Relaxed structures: AlP/GaP on GaAs0.875P0.125(001)

Each layer is strained to the substrate's lattice, and an alloy is one quasirandom cell.

A superlattice of the two layers (Al6Ga6P12), relaxed in r2SCAN:
24
Lattice="3.9768 0 0 0 3.9768 0 0 0 31.6736" pbc="T T T"
Al 0 0 0.672
P 1.988 0 1.992
Al 1.988 1.988 3.314
P 0 1.988 4.636
Al 0 0 5.959
P 1.988 0 7.281
Al 1.988 1.988 8.604
P 0 1.988 9.927
Al 0 0 11.249
P 1.988 0 12.572
Al 1.988 1.988 13.892
P 0 1.988 15.207
Ga 0 0 16.533
P 1.988 0 17.852
Ga 1.988 1.988 19.168
P 0 1.988 20.485
Ga 0 0 21.803
P 1.988 0 23.12
Ga 1.988 1.988 24.437
P 0 1.988 25.753
Ga 0 0 27.07
P 1.988 0 28.387
Ga 1.988 1.988 29.707
P 0 1.988 31.031
